Relaxed crystal structures

HfSnB (P-3m1), relaxed in r2SCAN:
{"group": "P-3m1", "cell": {"a": 3.238, "c": 10.787}, "sites": [["Hf", "2c", 0, 0, 0.1535], ["B", "2d", "1/3", "2/3", -0.001], ["Sn", "2d", "1/3", "2/3", 0.3767]]}

HfSnB (R-3m), relaxed in r2SCAN:
{"group": "R-3m", "cell": {"a": 3.22, "c": 33.237}, "sites": [["Hf", "6c", 0, 0, 0.0498], ["Sn", "6c", 0, 0, 0.4554], ["B", "6c", 0, 0, 0.333]]}

NaHf4Sn2B6 (P-3m1), relaxed in r2SCAN:
{"group": "P-3m1", "cell": {"a": 3.188, "c": 20.471}, "sites": [["Na", "1b", 0, 0, 0.5], ["Hf", "2c", 0, 0, 0.0849], ["Hf", "2c", 0, 0, 0.2502], ["B", "2d", "1/3", "2/3", -0.0001], ["B", "2d", "1/3", "2/3", 0.1687], ["B", "2d", "1/3", "2/3", 0.8306], ["Sn", "2d", "1/3", "2/3", 0.3716]]}

NaHf3SnB5 (P-3m1), relaxed in r2SCAN:
{"group": "P-3m1", "cell": {"a": 3.176, "c": 30.641}, "sites": [["Hf", "2c", 0, 0, 0.0562], ["Hf", "2c", 0, 0, 0.1696], ["Hf", "2c", 0, 0, 0.2804], ["B", "2d", "1/3", "2/3", 0], ["B", "2d", "1/3", "2/3", 0.1129], ["B", "2d", "1/3", "2/3", 0.8871], ["B", "2d", "1/3", "2/3", 0.2258], ["B", "2d", "1/3", "2/3", 0.7738], ["Sn", "2d", "1/3", "2/3", 0.3615], ["Na", "2d", "1/3", "2/3", 0.552]]}

Na2Hf5Sn2B8 (P-3m1), relaxed in r2SCAN:
{"group": "P-3m1", "cell": {"a": 3.183, "c": 27.168}, "sites": [["Hf", "1a", 0, 0, 0], ["Hf", "2c", 0, 0, 0.1274], ["Hf", "2c", 0, 0, 0.2523], ["B", "2d", "1/3", "2/3", 0.0636], ["B", "2d", "1/3", "2/3", 0.9363], ["B", "2d", "1/3", "2/3", 0.1909], ["B", "2d", "1/3", "2/3", 0.8087], ["Sn", "2d", "1/3", "2/3", 0.3437], ["Na", "2d", "1/3", "2/3", 0.5584]]}

Hf2HgSnB3 (P-3m1), relaxed in r2SCAN:
{"group": "P-3m1", "cell": {"a": 3.17, "c": 24.456}, "sites": [["Hf", "2c", 0, 0, 0.0713], ["Hf", "2c", 0, 0, 0.2102], ["B", "2d", "1/3", "2/3", -0.0001], ["B", "2d", "1/3", "2/3", 0.1418], ["B", "2d", "1/3", "2/3", 0.8578], ["Sn", "2d", "1/3", "2/3", 0.3149], ["Hg", "2d", "1/3", "2/3", 0.5591]]}

Hf2HgSnB3 (P-3m1), relaxed in r2SCAN:
{"group": "P-3m1", "cell": {"a": 3.179, "c": 23.495}, "sites": [["Hf", "2c", 0, 0, 0.074], ["Hf", "2c", 0, 0, 0.2184], ["B", "2d", "1/3", "2/3", -0.0001], ["B", "2d", "1/3", "2/3", 0.1473], ["B", "2d", "1/3", "2/3", 0.8522], ["Sn", "2d", "1/3", "2/3", 0.3235], ["Hg", "2d", "1/3", "2/3", 0.447]]}

NaHf2SnB3 (P-3m1), relaxed in r2SCAN:
{"group": "P-3m1", "cell": {"a": 3.195, "c": 23.677}, "sites": [["Hf", "2c", 0, 0, 0.0734], ["Hf", "2c", 0, 0, 0.2161], ["B", "2d", "1/3", "2/3", -0.0001], ["B", "2d", "1/3", "2/3", 0.1458], ["B", "2d", "1/3", "2/3", 0.8537], ["Sn", "2d", "1/3", "2/3", 0.3208], ["Na", "2d", "1/3", "2/3", 0.5672]]}

NaTi2SnB3 (P-3m1), relaxed in r2SCAN:
{"group": "P-3m1", "cell": {"a": 3.097, "c": 22.71}, "sites": [["Ti", "2c", 0, 0, 0.0708], ["Ti", "2c", 0, 0, 0.2077], ["B", "2d", "1/3", "2/3", -0.0001], ["B", "2d", "1/3", "2/3", 0.1407], ["B", "2d", "1/3", "2/3", 0.8585], ["Sn", "2d", "1/3", "2/3", 0.312], ["Na", "2d", "1/3", "2/3", 0.5702]]}

NaHf2SnB3 (P-6m2), relaxed in r2SCAN:
{"group": "P-6m2", "cell": {"a": 3.195, "c": 47.28}, "sites": [["Sn", "1c", "1/3", "2/3", 0], ["Hf", "2g", 0, 0, 0.0512], ["Hf", "2g", 0, 0, 0.1229], ["Hf", "2g", 0, 0, 0.1963], ["Hf", "2g", 0, 0, 0.2677], ["B", "2h", "1/3", "2/3", 0.0864], ["B", "2i", "2/3", "1/3", 0.0864], ["B", "2h", "1/3", "2/3", 0.1595], ["B", "2i", "2/3", "1/3", 0.1596], ["B", "2h", "1/3", "2/3", 0.2325], ["B", "2i", "2/3", "1/3", 0.2328], ["Sn", "2h", "1/3", "2/3", 0.3202], ["Na", "2i", "2/3", "1/3", 0.3763], ["Na", "2h", "1/3", "2/3", 0.4436], ["Sn", "1f", "2/3", "1/3", 0.5]]}
